Relaxed structures from a DFT study of Al on Ti's site paired with one Ti vacancy in Al3Ti (I4/mmm)

They can include metastable forms and reference structures, such as a clean host or a free molecule. Learned potentials proposed many of the starting structures, and made any amorphous part.

A periodic cell (Al82Ti25), relaxed in r2SCAN:
107
Lattice="-11.474 0 0 0 11.474 0 5.737 -5.737 -12.8422" pbc="T T T"
Al -3.83 -3.831 -12.821
Al 0.008 -3.83 -12.815
Al 3.834 -3.814 -12.829
Ti -5.717 -1.911 -12.823
Ti -1.908 -1.921 -12.806
Ti 1.903 -1.917 -12.821
Al -3.819 0.007 -12.837
Al 0.005 0.006 -12.838
Ti -1.906 5.746 -12.81
Al -5.765 -3.828 -10.722
Al -1.923 -3.833 -10.723
Al 1.958 -3.821 -10.694
Al -3.819 -1.86 -10.71
Al 0.003 -1.872 -10.704
Al 3.839 -1.899 -10.684
Al -5.742 0.006 -10.699
Al -1.911 0.012 -10.682
Al 1.929 -0.009 -10.679
Al -3.828 1.916 -10.71
Al 0.009 1.92 -10.692
Al 3.823 1.907 -10.709
Al -5.75 3.807 -10.709
Al -1.913 3.813 -10.692
Al 1.933 3.818 -10.697
Al -3.843 5.676 -10.732
Al 0.012 5.687 -10.715
Al 3.84 5.721 -10.696
Ti -7.592 -3.827 -8.57
Al -5.624 -1.998 -8.572
Ti -7.618 -0.008 -8.572
Al -5.744 1.905 -8.569
Al -1.922 1.935 -8.563
Al 1.92 1.912 -8.551
Ti -7.622 3.825 -8.568
Ti -3.856 3.792 -8.567
Ti -0.009 3.864 -8.556
Al 1.963 5.734 -8.554
Al -5.617 5.827 -8.572
Al -2.104 5.78 -8.57
Al -0.056 7.584 -8.56
Al -2.036 -1.989 -8.55
Al 1.911 -1.927 -8.504
Ti -3.834 0.021 -8.547
Ti -0.026 -0.01 -8.535
Ti -0.115 -1.958 -6.458
Al -7.622 -1.898 -6.445
Al -3.83 -1.852 -6.41
Al -5.747 0.024 -6.421
Al 1.886 -0.029 -6.429
Al -1.915 0.102 -6.41
Al -7.667 1.896 -6.425
Al -3.85 1.931 -6.409
Al 0.026 1.941 -6.411
Al -5.773 3.804 -6.43
Al -1.92 3.81 -6.43
Al 1.942 3.825 -6.428
Al -7.642 5.727 -6.441
Al -3.853 5.657 -6.399
Al 0.011 5.682 -6.402
Al -5.762 7.636 -6.406
Al -1.975 7.579 -6.387
Al 1.955 7.656 -6.428
Ti -5.711 -1.91 -4.301
Al -1.92 -1.876 -4.268
Ti 1.899 -1.921 -4.317
Al -7.653 -0.002 -4.296
Al 0.012 0.024 -4.348
Al -3.845 0.063 -4.294
Ti -9.541 1.932 -4.266
Ti -5.767 1.925 -4.268
Ti -1.913 1.954 -4.26
Al -7.652 3.83 -4.273
Al -3.842 3.817 -4.273
Al 0.014 3.82 -4.258
Ti -9.556 5.724 -4.289
Ti -5.751 5.721 -4.294
Ti -1.917 5.693 -4.296
Al -7.641 7.645 -4.3
Al -3.846 7.601 -4.306
Al -0.009 7.639 -4.336
Al -9.569 0.013 -2.157
Al -9.568 7.638 -2.164
Al -5.738 7.64 -2.155
Al -1.903 7.605 -2.153
Al -7.649 9.557 -2.153
Al -5.739 0.013 -2.148
Al -1.901 0.052 -2.144
Al -7.65 1.911 -2.13
Al -3.836 1.923 -2.133
Al 0.017 1.922 -2.138
Al -9.552 3.825 -2.125
Al -5.746 3.82 -2.129
Al -1.91 3.818 -2.129
Al -7.648 5.743 -2.136
Al -3.836 5.725 -2.144
Al 0.015 5.729 -2.144
Al -3.857 9.565 -2.136
Al 0.041 9.566 -2.131
Ti -3.821 -0.003 -0.004
Al -1.908 5.722 0.001
Ti -7.642 7.647 -0.007
Ti -3.809 7.655 -0.032
Ti -0.01 7.65 -0.031
Al -9.553 9.555 -0.005
Al -5.739 9.556 -0.004
Al -1.91 9.566 -0.023
Ti 0.001 11.467 -0.01

A periodic cell (Al82Ti25), relaxed in r2SCAN:
107
Lattice="-11.474 0 0 0 11.474 0 5.737 -5.737 -12.8422" pbc="T T T"
Ti -1.919 -5.721 -12.813
Al -3.827 -3.835 -12.819
Al 0.012 -3.835 -12.83
Ti -5.715 -1.919 -12.79
Ti 1.899 -1.908 -12.82
Al -3.834 0.007 -12.826
Al 0.013 0.002 -12.822
Ti -1.909 1.887 -12.788
Ti 5.731 1.914 -12.84
Ti -1.914 -1.908 -12.737
Al -5.799 -3.863 -10.726
Al -1.866 -3.863 -10.667
Al 1.934 -3.849 -10.706
Al 0.037 -1.955 -10.668
Al -3.867 -1.925 -10.699
Al 3.825 -1.93 -10.694
Al -5.81 0.026 -10.726
Al -1.895 0.037 -10.704
Al 1.966 0.005 -10.725
Al 3.814 1.932 -10.704
Al -3.843 1.984 -10.723
Al 0.033 1.97 -10.72
Al -5.759 3.832 -10.701
Al -1.892 3.833 -10.696
Al 1.929 3.83 -10.709
Al -3.831 5.683 -10.726
Al 0.03 5.718 -10.704
Al 3.816 5.72 -10.711
Al 1.955 -1.958 -8.553
Ti -1.972 -1.859 -8.608
Al 0.061 0.036 -8.565
Ti 3.816 -0.01 -8.56
Al -3.897 0.09 -8.587
Ti -3.821 3.834 -8.561
Ti 0.035 3.809 -8.56
Ti 3.811 3.833 -8.56
Al -5.771 5.701 -8.551
Al -1.855 5.7 -8.553
Al 1.929 5.727 -8.552
Ti -7.627 7.628 -8.561
Al -3.866 7.569 -8.582
Ti 0.046 7.612 -8.571
Al -5.743 -1.918 -8.515
Al 1.948 1.935 -8.548
Al -5.784 1.95 -8.549
Al -1.897 1.957 -8.549
Al -0.014 -1.952 -6.47
Al -1.939 7.678 -6.474
Al -7.635 -1.929 -6.412
Al -5.754 -0.039 -6.395
Al -1.984 -0.04 -6.424
Al 1.963 0.001 -6.402
Al -7.64 1.908 -6.416
Al 0.006 1.948 -6.406
Al -3.845 1.985 -6.409
Al -5.762 3.834 -6.417
Al -1.895 3.835 -6.422
Al 1.926 3.833 -6.408
Al -7.64 5.747 -6.409
Al -3.832 5.685 -6.407
Al 0 5.745 -6.423
Al 1.927 7.63 -6.42
Al -5.746 7.678 -6.394
Al -3.831 7.695 -4.353
Ti -1.889 -1.909 -4.344
Ti 1.889 -1.908 -4.31
Al -7.658 -0.001 -4.252
Al -3.843 -0.045 -4.329
Al 0.004 0.004 -4.319
Ti -5.731 1.901 -4.291
Ti -1.923 1.875 -4.34
Ti 1.909 1.918 -4.28
Al -7.642 3.824 -4.255
Al -3.822 3.824 -4.259
Al -0.016 3.83 -4.271
Ti -9.559 5.724 -4.261
Ti -5.728 5.753 -4.286
Ti -1.933 5.765 -4.314
Al -7.666 7.647 -4.26
Al 0.003 7.639 -4.307
Ti -5.767 9.557 -4.279
Al -1.911 -0.006 -2.167
Al -3.826 1.892 -2.152
Al -3.825 5.753 -2.153
Al -1.912 7.652 -2.167
Al -3.827 9.56 -2.163
Al 0.006 9.561 -2.154
Al -9.567 0.007 -2.139
Al -5.737 -0.005 -2.141
Al -7.649 1.911 -2.119
Al 0.002 1.906 -2.143
Al -9.565 3.825 -2.122
Al -5.724 3.825 -2.124
Al -1.922 3.824 -2.146
Al -7.649 5.735 -2.118
Al 0.001 5.738 -2.142
Al -9.568 7.636 -2.138
Al -5.735 7.649 -2.143
Al -7.658 9.561 -2.132
Ti -0.004 -0.003 -0.005
Al -1.918 1.915 -0.026
Al -1.912 5.73 -0.034
Ti -3.821 7.652 -0.004
Al -9.556 9.559 -0.036
Al -5.741 9.566 -0.019
Al -1.911 9.559 -0.038
Ti -3.813 11.462 -0.02

A periodic cell (Al82Ti25), relaxed in r2SCAN:
107
Lattice="-11.474 0 0 0 11.474 0 5.737 -5.737 -12.8422" pbc="T T T"
Al -3.832 -3.827 -12.829
Al 0.008 -3.826 -12.83
Ti -5.721 -1.909 -12.821
Ti -1.915 -1.922 -12.797
Ti 1.904 -1.914 -12.819
Ti -5.73 5.739 -12.831
Ti 1.909 5.742 -12.828
Ti -1.913 5.755 -12.791
Al -5.77 -3.821 -10.718
Al -1.92 -3.824 -10.7
Al 1.964 -3.819 -10.691
Al 0.012 -1.856 -10.709
Al 3.837 -1.892 -10.69
Al -3.835 -1.844 -10.697
Al -5.751 0.021 -10.71
Al -1.913 0.023 -10.688
Al 1.934 0.001 -10.689
Al -3.829 1.92 -10.712
Al 0.016 1.921 -10.703
Al 3.818 1.912 -10.716
Al -5.754 3.802 -10.713
Al -1.908 3.803 -10.697
Al 1.932 3.816 -10.7
Al -3.838 5.666 -10.707
Al 0.011 5.682 -10.701
Al 3.835 5.719 -10.697
Ti -7.591 -3.825 -8.57
Al -5.732 -1.866 -8.555
Al -1.934 -1.867 -8.557
Ti -7.64 0.022 -8.572
Ti -3.846 0.051 -8.566
Al -5.75 1.911 -8.562
Al -1.914 1.933 -8.557
Ti -3.851 3.783 -8.566
Ti 0.029 3.82 -8.554
Ti 3.825 3.796 -8.559
Al -5.751 5.682 -8.556
Al -3.875 7.611 -8.585
Al -0.018 7.612 -8.57
Al 1.925 -1.914 -8.509
Ti 0.013 0.022 -8.546
Al 1.927 1.911 -8.543
Al -1.949 5.658 -8.549
Al 1.963 5.727 -8.545
Ti -0.082 -1.945 -6.506
Al -1.907 0.098 -6.453
Al -1.966 7.569 -6.473
Al -7.633 -1.89 -6.441
Al -3.803 -1.857 -6.428
Al -5.734 0.021 -6.41
Al 1.888 -0.02 -6.411
Al -7.666 1.887 -6.406
Al -3.84 1.917 -6.403
Al 0.027 1.925 -6.397
Al -5.768 3.791 -6.41
Al -1.913 3.801 -6.428
Al 1.942 3.814 -6.412
Al -7.645 5.727 -6.426
Al -3.852 5.652 -6.418
Al 0.022 5.677 -6.403
Al -5.756 7.647 -6.406
Al 1.954 7.659 -6.429
Ti -5.711 -1.91 -4.307
Ti 1.891 -1.917 -4.314
Al -3.722 -0.069 -4.266
Al -0.12 -0.114 -4.324
Al -7.65 -0.005 -4.284
Ti -9.569 1.903 -4.258
Ti -5.736 1.896 -4.264
Ti -1.911 1.934 -4.263
Al -7.648 3.825 -4.265
Al -3.831 3.815 -4.267
Al 0.004 3.821 -4.257
Ti -1.917 5.727 -4.319
Ti 1.902 5.744 -4.291
Ti -5.717 5.753 -4.299
Al -7.642 7.652 -4.285
Al -3.725 7.74 -4.289
Al -0.101 7.748 -4.312
Al -9.575 0.008 -2.154
Al -3.835 5.738 -2.151
Al 0.011 5.74 -2.153
Al -9.574 7.646 -2.166
Al -5.729 7.647 -2.157
Al -5.735 0.012 -2.145
Al -1.905 0.041 -2.125
Al -7.652 1.908 -2.133
Al -3.833 1.915 -2.136
Al 0.01 1.913 -2.142
Al -9.56 3.825 -2.134
Al -5.74 3.821 -2.135
Al -1.91 3.825 -2.133
Al -7.647 5.745 -2.144
Al -1.91 7.613 -2.138
Al -7.649 9.561 -2.148
Al -3.852 9.57 -2.13
Al 0.028 9.569 -2.124
Al -1.908 1.92 -0.019
Al -5.733 5.745 -0.01
Al -1.912 5.731 -0.019
Al -9.561 5.75 -0.013
Ti -7.643 7.648 -0.007
Ti -3.816 7.655 -0.026
Ti -0.01 7.652 -0.026
Al -9.556 9.556 -0.026
Al -5.739 9.559 -0.022
Al -1.913 9.571 -0.047

A periodic cell (Al82Ti25), relaxed in r2SCAN:
107
Lattice="-11.474 0 0 0 11.474 0 5.737 -5.737 -12.8422" pbc="T T T"
Al -3.822 -3.83 -12.813
Al -0.002 -3.815 -12.837
Al 3.813 -3.83 -12.821
Ti -5.731 -1.923 -12.803
Ti -1.931 -1.914 -12.82
Ti 1.921 -1.913 -12.827
Al -3.827 0.007 -12.839
Al 3.824 0.002 -12.834
Al 3.828 3.821 -12.838
Ti -5.736 5.745 -12.814
Al -5.747 -3.833 -10.728
Al -1.879 -3.827 -10.717
Al 1.868 -3.825 -10.712
Al -3.828 -1.866 -10.689
Al 0 -1.897 -10.688
Al 3.82 -1.876 -10.712
Al -5.741 0.003 -10.678
Al -1.904 0.009 -10.699
Al 1.902 -0.008 -10.685
Al -3.828 1.916 -10.7
Al 0.007 1.907 -10.711
Al 3.813 1.912 -10.703
Al -5.747 3.807 -10.696
Al -1.897 3.805 -10.709
Al 1.9 3.814 -10.703
Al -3.818 5.674 -10.713
Al 0.003 5.716 -10.701
Al 3.807 5.694 -10.714
Ti -0.016 -3.825 -8.573
Al -1.907 -1.891 -8.572
Ti 0.012 0.002 -8.573
Al -5.739 1.927 -8.558
Al -1.907 1.911 -8.57
Al 1.906 1.905 -8.553
Ti -3.831 3.826 -8.571
Ti 0.03 3.818 -8.571
Ti 3.8 3.812 -8.561
Al -1.884 5.694 -8.573
Al -5.856 5.772 -8.579
Al 1.994 5.828 -8.571
Al -3.812 7.587 -8.586
Al -5.848 -2.007 -8.536
Al 2.012 -2.003 -8.514
Ti -7.651 0.002 -8.531
Ti -3.84 0.001 -8.548
Ti -7.581 -1.942 -6.382
Al -3.816 -1.866 -6.441
Al -0.007 -1.889 -6.444
Al -1.903 0.029 -6.426
Al 1.926 -0.015 -6.42
Al -5.742 0.084 -6.408
Al -7.676 1.933 -6.399
Al -3.812 1.932 -6.422
Al 0.02 1.903 -6.425
Al -5.747 3.821 -6.435
Al -1.88 3.807 -6.435
Al 1.896 3.83 -6.43
Al -7.665 5.718 -6.414
Al -3.808 5.67 -6.427
Al 0.012 5.725 -6.443
Al -5.699 7.601 -6.389
Al -1.875 7.635 -6.419
Al 1.855 7.657 -6.396
Al -5.735 -1.872 -4.266
Ti -1.94 -1.914 -4.315
Ti 1.912 -1.908 -4.297
Al -7.67 0.036 -4.322
Al -0.005 0.008 -4.294
Al -3.806 0.062 -4.3
Ti -1.888 1.931 -4.276
Ti 1.887 1.943 -4.259
Ti -5.736 1.959 -4.262
Al -7.662 3.832 -4.275
Al -3.809 3.82 -4.275
Al -0.001 3.834 -4.273
Ti -5.723 5.702 -4.3
Ti -1.905 5.729 -4.304
Ti 1.899 5.721 -4.282
Al -7.653 7.639 -4.311
Al -3.813 7.61 -4.319
Al -0.009 7.643 -4.29
Al -9.559 0.02 -2.153
Al -1.913 0.014 -2.151
Al -9.56 7.638 -2.159
Al -5.742 7.607 -2.154
Al -1.914 7.641 -2.155
Al -0.007 9.56 -2.152
Al -5.749 0.053 -2.145
Al -7.665 1.93 -2.139
Al -3.814 1.925 -2.138
Al -0.001 1.916 -2.131
Al -9.571 3.827 -2.126
Al -5.739 3.823 -2.134
Al -1.905 3.824 -2.13
Al -7.663 5.729 -2.146
Al -3.811 5.73 -2.147
Al -0.004 5.742 -2.135
Al -7.692 9.571 -2.125
Al -3.792 9.565 -2.141
Ti -3.831 -0.008 -0.015
Al -5.738 5.724 -0.004
Ti -0.005 7.645 -0.007
Ti -7.64 7.652 -0.025
Ti -3.837 7.654 -0.039
Al -9.571 9.554 -0.008
Al -5.739 9.565 -0.025
Ti -7.654 11.47 -0.003

A periodic cell (Al82Ti25), relaxed in r2SCAN:
107
Lattice="-11.474 0 0 0 11.474 0 5.737 -5.737 -12.8422" pbc="T T T"
Al -3.824 -3.831 -12.818
Al 0.002 -3.811 -12.833
Ti -5.721 -1.917 -12.808
Ti -1.928 -1.913 -12.814
Ti 1.916 -1.905 -12.838
Al -3.824 0.016 -12.839
Al -5.77 -3.828 -10.71
Al -1.877 -3.831 -10.716
Al 1.912 -3.818 -10.692
Al -3.818 -1.867 -10.687
Al -0.014 -1.902 -10.677
Al 3.825 -1.904 -10.687
Al -5.75 0.011 -10.698
Al -1.901 0.007 -10.694
Al 1.912 -0.008 -10.706
Al -3.823 1.917 -10.713
Al 0.009 1.911 -10.718
Al 3.811 1.915 -10.715
Al -5.753 3.812 -10.712
Al -1.896 3.813 -10.707
Al 1.91 3.828 -10.713
Al -3.814 5.684 -10.705
Al -0.008 5.724 -10.689
Al 3.819 5.726 -10.697
Al -5.761 1.923 -8.571
Al -1.894 1.919 -8.584
Al 1.909 1.902 -8.572
Ti -3.829 3.78 -8.587
Ti 0.026 3.805 -8.581
Ti 3.789 3.81 -8.572
Al -5.761 5.668 -8.562
Al -3.831 7.604 -8.589
Al -5.751 -1.865 -8.544
Al -1.924 -1.905 -8.508
Al 1.916 -1.913 -8.548
Ti -3.835 0.048 -8.533
Ti 0.007 0.009 -8.55
Ti 3.811 0.01 -8.538
Al -1.902 5.705 -8.513
Al 1.911 5.742 -8.549
Ti -7.615 7.652 -8.536
Ti -0.022 7.651 -8.527
Al -3.864 -1.829 -6.484
Al -7.665 -1.914 -6.429
Al 0.022 -1.942 -6.419
Al 1.908 -0.008 -6.394
Al -5.76 0.083 -6.419
Al -1.9 0.073 -6.438
Al -7.691 1.93 -6.408
Al -3.831 1.947 -6.413
Al 0.033 1.914 -6.414
Al -5.771 3.803 -6.428
Al -1.874 3.799 -6.438
Al 1.897 3.847 -6.419
Al -3.837 5.607 -6.447
Al -7.644 5.723 -6.423
Al -0.031 5.763 -6.417
Al -5.68 7.596 -6.439
Ti -2.064 7.647 -6.403
Al 1.933 7.629 -6.406
Al -0.025 7.657 -4.354
Al -7.608 -0.015 -4.263
Al -0.008 -0.04 -4.283
Al -3.876 0.057 -4.283
Ti -9.562 1.91 -4.274
Ti -1.9 1.92 -4.287
Ti -5.76 1.958 -4.272
Al -7.658 3.836 -4.276
Al -3.827 3.821 -4.269
Al 0.013 3.827 -4.29
Ti -9.554 5.728 -4.273
Ti -5.701 5.747 -4.304
Ti -1.92 5.729 -4.306
Al -7.633 7.619 -4.28
Al -5.621 9.418 -4.278
Ti -9.522 9.548 -4.27
Al -2.097 9.454 -4.28
Al -3.822 5.722 -2.168
Al 0.014 5.743 -2.158
Al -9.554 7.631 -2.153
Al -9.556 0.01 -2.148
Al -1.908 0.049 -2.139
Al -5.749 0.068 -2.129
Al -7.665 1.934 -2.136
Al -3.823 1.94 -2.147
Al 0.014 1.918 -2.145
Al -9.568 3.83 -2.133
Al -5.744 3.824 -2.135
Al -1.896 3.822 -2.144
Al -7.658 5.726 -2.139
Al -5.732 7.591 -2.127
Al -1.921 7.599 -2.133
Al 0.044 9.549 -2.144
Al -7.679 9.555 -2.125
Al -3.836 9.577 -2.078
Ti -11.473 0.003 0
Ti -7.648 0.006 0
Ti -3.826 -0.001 -0.036
Al -1.914 1.922 0.001
Al -5.734 5.726 -0.001
Al -1.91 5.729 -0.004
Ti -7.628 7.65 -0.025
Ti -3.824 7.659 -0.048
Ti -0.012 7.654 -0.024
Al -9.556 9.55 -0.006
Al -5.744 9.57 -0.008
Al -1.906 9.569 -0.011

A periodic cell (Al82Ti25), relaxed in r2SCAN:
107
Lattice="-11.474 0 0 0 11.474 0 5.737 -5.737 -12.8422" pbc="T T T"
Al -3.838 -3.836 -12.835
Al 0.009 -3.833 -12.837
Ti -5.717 -1.915 -12.813
Ti -1.917 -1.931 -12.798
Ti 1.899 -1.921 -12.819
Al 3.821 -0.019 -12.836
Ti -1.915 5.749 -12.802
Al -1.929 -3.85 -10.716
Al -5.773 -3.833 -10.712
Al 1.956 -3.823 -10.699
Al -3.835 -1.854 -10.694
Al 0.019 -1.863 -10.718
Al 3.823 -1.897 -10.674
Al -5.751 0.017 -10.697
Al -1.904 0.018 -10.681
Al 1.922 -0.004 -10.681
Al -3.827 1.913 -10.704
Al 0.01 1.913 -10.698
Al 3.812 1.901 -10.707
Al -5.76 3.789 -10.709
Al -1.909 3.799 -10.704
Al 1.927 3.804 -10.698
Al -3.858 5.657 -10.722
Al 0.02 5.674 -10.721
Al 3.826 5.711 -10.694
Ti -7.608 -3.825 -8.568
Al -5.742 -1.863 -8.555
Al -1.917 -1.896 -8.608
Ti -3.825 0.039 -8.552
Ti 3.814 0.015 -8.56
Ti -3.846 3.795 -8.57
Ti 0.019 3.837 -8.565
Ti 3.814 3.783 -8.561
Al -5.763 5.676 -8.561
Al -1.944 5.675 -8.616
Al -3.88 7.615 -8.585
Al -0.01 7.604 -8.628
Al 1.889 -1.921 -8.454
Ti -0.01 0.006 -8.533
Al -5.747 1.904 -8.547
Al -1.907 1.935 -8.546
Al 1.902 1.901 -8.532
Al 1.962 5.718 -8.541
Ti -0.268 -2.201 -6.414
Al -7.62 -1.883 -6.431
Al -3.743 -1.941 -6.439
Al 1.821 -0.08 -6.413
Al -5.712 0.009 -6.418
Al -1.881 0.055 -6.411
Al -7.683 1.892 -6.414
Al -3.823 1.93 -6.41
Al 0.021 1.949 -6.411
Al -5.741 3.819 -6.426
Al -1.899 3.851 -6.424
Al 1.897 3.863 -6.426
Al -7.642 5.721 -6.438
Al -3.781 5.736 -6.427
Al -0.082 5.834 -6.427
Al -5.753 7.647 -6.427
Al 1.978 7.663 -6.431
Al -0.015 -0.019 -4.368
Ti -5.693 -1.916 -4.313
Al -7.658 -0.009 -4.304
Al -3.84 0.067 -4.304
Ti -9.559 1.924 -4.271
Ti -5.765 1.927 -4.276
Ti -1.905 1.953 -4.27
Al -7.655 3.832 -4.286
Al -3.829 3.825 -4.279
Al 0.008 3.842 -4.28
Ti -9.551 5.738 -4.29
Ti -5.734 5.728 -4.304
Ti -1.909 5.725 -4.284
Al -7.632 7.647 -4.289
Al -3.831 7.609 -4.295
Ti 1.898 9.54 -4.31
Al 0.001 7.642 -4.194
Al -1.966 9.55 -4.228
Al -9.571 0.01 -2.16
Al -5.742 0.014 -2.154
Al 0.013 1.919 -2.15
Al -5.731 7.637 -2.155
Al -7.645 9.559 -2.154
Al -1.904 0.043 -2.146
Al -7.656 1.909 -2.138
Al -3.836 1.923 -2.143
Al -9.554 3.825 -2.132
Al -5.748 3.819 -2.134
Al -1.908 3.824 -2.133
Al -7.645 5.737 -2.142
Al -3.837 5.715 -2.14
Al 0.011 5.722 -2.135
Al -9.553 7.64 -2.15
Al -1.926 7.595 -2.123
Al -3.865 9.567 -2.128
Al 0.039 9.575 -2.111
Al -1.907 1.923 -0.012
Al -9.556 5.744 -0.001
Al -5.737 5.736 -0.001
Ti -7.642 7.644 -0.008
Ti -3.815 7.649 -0.029
Ti -0.014 7.646 -0.021
Al -9.557 9.551 -0.01
Al -5.743 9.553 -0.011
Al -1.917 9.562 -0.019
Ti -3.821 11.471 -0.004
Ti -0.004 11.465 -0.003

A periodic cell (Al82Ti25), relaxed in r2SCAN:
107
Lattice="-11.474 0 0 0 11.474 0 5.737 -5.737 -12.8422" pbc="T T T"
Ti -5.705 -5.712 -12.824
Ti -1.894 -5.706 -12.811
Ti 1.927 -5.715 -12.83
Al -3.806 -3.803 -12.815
Al 0.028 -3.802 -12.828
Al 3.845 -3.802 -12.837
Ti -5.705 -1.893 -12.823
Ti -1.894 -1.9 -12.809
Ti 1.927 -1.89 -12.83
Al -5.756 -3.803 -10.702
Al -1.879 -3.803 -10.731
Al 1.978 -3.802 -10.717
Al 3.841 -1.87 -10.689
Al -3.801 -1.841 -10.691
Al 0.029 -1.836 -10.713
Al -5.726 0.033 -10.696
Al -1.887 0.042 -10.695
Al 1.946 0.033 -10.7
Al -3.806 1.935 -10.7
Al 0.032 1.935 -10.71
Al 3.845 1.934 -10.706
Al -5.727 3.836 -10.697
Al -1.887 3.828 -10.695
Al 1.946 3.836 -10.7
Al -3.801 5.709 -10.693
Al 0.03 5.705 -10.714
Al 3.841 5.74 -10.69
Ti -7.644 -3.802 -8.562
Al -3.766 -3.807 -8.562
Al 1.834 -1.978 -8.562
Al -5.731 -1.874 -8.562
Al -1.75 -1.946 -8.562
Ti -3.785 0.016 -8.562
Ti 0.039 0.042 -8.562
Ti 3.822 0.021 -8.562
Al -5.718 1.935 -8.562
Al -1.883 1.935 -8.562
Al 1.939 1.934 -8.562
Ti 0.04 3.827 -8.562
Ti 3.821 3.849 -8.562
Ti -3.784 3.856 -8.562
Al -5.733 5.742 -8.562
Al -1.745 5.817 -8.562
Al 1.834 5.848 -8.562
Al -7.633 -1.87 -6.435
Al -3.801 -1.842 -6.433
Al 0.029 -1.836 -6.412
Al -5.726 0.033 -6.428
Al -1.887 0.042 -6.43
Al 1.946 0.033 -6.425
Al -7.629 1.934 -6.419
Al -3.806 1.935 -6.425
Al 0.032 1.935 -6.414
Al -5.727 3.836 -6.428
Al -1.887 3.828 -6.429
Al 1.946 3.836 -6.425
Al -7.633 5.74 -6.435
Al -3.801 5.709 -6.431
Al 0.03 5.705 -6.41
Al -5.756 7.671 -6.422
Al -1.879 7.671 -6.394
Al 1.978 7.672 -6.407
Ti -9.547 -1.89 -4.294
Ti -5.705 -1.894 -4.302
Ti -1.894 -1.9 -4.315
Al -7.627 0.018 -4.275
Al -3.801 0.028 -4.281
Al 0.02 0.026 -4.283
Ti -9.535 1.934 -4.263
Ti -5.72 1.935 -4.27
Ti -1.891 1.935 -4.271
Al -3.802 3.841 -4.28
Al 0.02 3.843 -4.283
Al -7.628 3.851 -4.275
Ti -9.547 5.759 -4.294
Ti -5.705 5.762 -4.301
Ti -1.894 5.768 -4.314
Al -7.629 7.672 -4.287
Al -3.806 7.671 -4.31
Al 0.028 7.671 -4.297
Al -9.543 0.025 -2.137
Al -5.713 0.024 -2.138
Al -1.89 0.028 -2.142
Al -7.628 1.934 -2.133
Al -3.805 1.935 -2.137
Al 0.024 1.934 -2.135
Al -9.542 3.843 -2.136
Al -5.714 3.844 -2.137
Al -1.89 3.841 -2.142
Al -7.627 5.765 -2.14
Al -3.806 5.763 -2.146
Al 0.024 5.761 -2.144
Al -9.542 7.672 -2.146
Al -5.713 7.671 -2.147
Al -1.891 7.671 -2.149
Al -7.627 9.578 -2.141
Al -3.805 9.58 -2.146
Al 0.023 9.581 -2.145
Al -9.539 5.765 -0.001
Al -5.718 5.763 0.001
Al -1.89 5.755 -0.007
Ti -11.457 7.672 -0.012
Ti -7.628 7.672 -0.011
Ti -3.798 7.671 -0.019
Al -9.539 9.578 -0.003
Al -5.717 9.58 0
Al -1.891 9.588 -0.008

A periodic cell (Al82Ti25), relaxed in r2SCAN:
107
Lattice="-11.474 0 0 0 11.474 0 5.737 -5.737 -12.8422" pbc="T T T"
Al -3.84 -3.812 -12.832
Al 0.013 -3.82 -12.823
Ti -1.908 -1.933 -12.795
Ti -1.917 1.927 -12.813
Al -3.825 3.816 -12.815
Al 0.006 3.818 -12.828
Ti -5.716 5.727 -12.793
Ti 1.898 5.741 -12.819
Ti -1.918 5.749 -12.735
Al -5.817 -3.802 -10.727
Al -1.904 -3.774 -10.721
Al 1.968 -3.817 -10.727
Al 3.815 -1.888 -10.707
Al -3.854 -1.837 -10.73
Al 0.036 -1.848 -10.728
Al -5.761 0.011 -10.707
Al -1.898 0.006 -10.697
Al 1.928 0.009 -10.712
Al -3.833 1.859 -10.725
Al 0.024 1.896 -10.703
Al 3.818 1.899 -10.708
Al -5.79 3.794 -10.713
Al -1.871 3.799 -10.656
Al 1.93 3.8 -10.709
Al -3.871 5.734 -10.714
Al 0.039 5.699 -10.667
Al 3.815 5.718 -10.698
Al 0.089 -3.776 -8.563
Al -3.932 -3.738 -8.575
Al -5.787 -1.867 -8.55
Al -1.91 -1.893 -8.552
Al 1.954 -1.879 -8.551
Ti -3.821 -0.003 -8.562
Ti 0.02 -0.029 -8.564
Ti 3.818 0.016 -8.562
Al -5.746 1.893 -8.553
Al 1.914 1.897 -8.554
Ti -7.647 3.795 -8.563
Al -3.794 3.766 -8.554
Ti 0.039 3.791 -8.577
Al -5.775 5.72 -8.554
Ti -1.976 5.869 -8.644
Ti 3.814 7.645 -8.562
Al -1.869 1.869 -8.525
Al 1.943 5.69 -8.547
Al -0.062 5.604 -6.475
Al -7.662 -1.893 -6.416
Al 0.033 -1.856 -6.402
Al -3.848 -1.844 -6.402
Al -5.739 0.028 -6.417
Al -1.895 0.021 -6.416
Al 1.899 0.033 -6.412
Al -7.658 1.9 -6.415
Al -3.776 1.897 -6.396
Al -0.049 1.962 -6.418
Al -5.784 3.793 -6.415
Al 1.913 3.798 -6.427
Al -7.661 5.713 -6.424
Al -3.782 5.654 -6.441
Al -5.79 7.643 -6.409
Al 1.942 7.628 -6.403
Al -1.905 7.652 -6.424
Ti -5.746 -1.914 -4.284
Al -7.649 0.004 -4.256
Al -3.824 -0.01 -4.252
Al 0.004 -0.002 -4.266
Ti -9.562 1.91 -4.263
Ti -5.731 1.917 -4.282
Ti -1.912 1.887 -4.276
Al -7.654 3.825 -4.268
Al -3.78 3.808 -4.343
Al -0.028 3.811 -4.325
Ti -5.705 5.718 -4.34
Ti 1.888 5.729 -4.31
Ti -1.913 5.762 -4.35
Al -7.648 7.63 -4.263
Al 0.013 7.644 -4.322
Al -3.836 7.652 -4.314
Ti -1.907 9.531 -4.336
Ti -9.554 9.559 -4.28
Al -5.719 3.818 -2.152
Al -1.912 3.822 -2.164
Al -3.821 5.737 -2.171
Al -0.002 5.741 -2.166
Al -1.912 7.655 -2.159
Al -9.561 0.001 -2.118
Al -5.736 0.002 -2.12
Al -1.91 -0.014 -2.135
Al -7.65 1.919 -2.121
Al -3.82 1.913 -2.146
Al 0 1.909 -2.143
Al -9.575 3.819 -2.149
Al -7.649 5.729 -2.145
Al -9.561 7.647 -2.142
Al -5.734 7.648 -2.144
Al -7.65 9.556 -2.122
Al -3.834 9.551 -2.141
Al 0.014 9.55 -2.141
Al -1.911 1.905 -0.032
Ti -3.82 3.829 -0.007
Ti -0.009 3.832 -0.002
Al -9.557 5.736 -0.034
Al -5.741 5.741 -0.024
Al -1.911 5.739 -0.039
Ti -3.819 7.639 -0.022
Ti 0.001 7.647 -0.004
Al -1.919 9.562 -0.022
